Relaxed crystal structures

TiNb3C4 (Cmmm), relaxed in LDA:
{"group": "Cmmm", "cell": {"a": 6.209, "b": 8.773, "c": 3.105}, "sites": [["Ti", "2a", 0, 0, 0], ["Nb", "2b", 0.5, 0, 0], ["Nb", "4f", 0.25, 0.25, 0.5], ["C", "4h", 0.2452, 0, 0.5], ["C", "4i", 0, 0.2473, 0]]}

TiNb2B4 (Immm), relaxed in r2SCAN:
{"group": "Immm", "cell": {"a": 3.109, "b": 3.281, "c": 13.988}, "sites": [["Ti", "2a", 0, 0, 0], ["Nb", "4j", 0.5, 0, 0.1844], ["B", "4i", 0, 0, 0.4377], ["B", "4j", 0.5, 0, 0.3706]]}

TiNb2B4 (Immm), relaxed in PBEsol:
{"group": "Immm", "cell": {"a": 3.098, "b": 3.254, "c": 13.917}, "sites": [["Ti", "2a", 0, 0, 0], ["Nb", "4j", 0.5, 0, 0.1846], ["B", "4i", 0, 0, 0.4376], ["B", "4j", 0.5, 0, 0.3703]]}

TiTa3Nb2 (Cmmm), relaxed in PBEsol:
{"group": "Cmmm", "cell": {"a": 4.612, "b": 13.821, "c": 3.273}, "sites": [["Ti", "2a", 0, 0, 0], ["Ta", "2c", 0.5, 0, 0.5], ["Ta", "4i", 0, 0.3338, 0], ["Nb", "4j", 0, 0.166, 0.5]]}

Ti3Al (P63/mmc), no spin, relaxed in r2SCAN:
{"group": "P6_3/mmc", "cell": {"a": 5.747, "c": 4.631}, "sites": [["Ti", "6h", 0.8298, 0.6596, 0.25], ["Al", "2c", "1/3", "2/3", 0.25]]}

TiNb4C4 (Cm), relaxed in r2SCAN:
{"group": "Cm", "cell": {"a": 10.463, "b": 3.153, "c": 7.716, "beta": 120.49}, "sites": [["Nb", "2a", 0, 0, 0], ["Nb", "2a", 0.2052, 0, 0.8094], ["Nb", "2a", 0.794, 0, 0.1981], ["Ti", "2a", 0.3923, 0, 0.615], ["Nb", "2a", 0.6071, 0, 0.3933], ["C", "2a", 0.2051, 0, 0.3112], ["C", "2a", 0.8008, 0, 0.6971], ["C", "2a", 0.398, 0, 0.1014], ["C", "2a", 0.5992, 0, 0.8991]]}
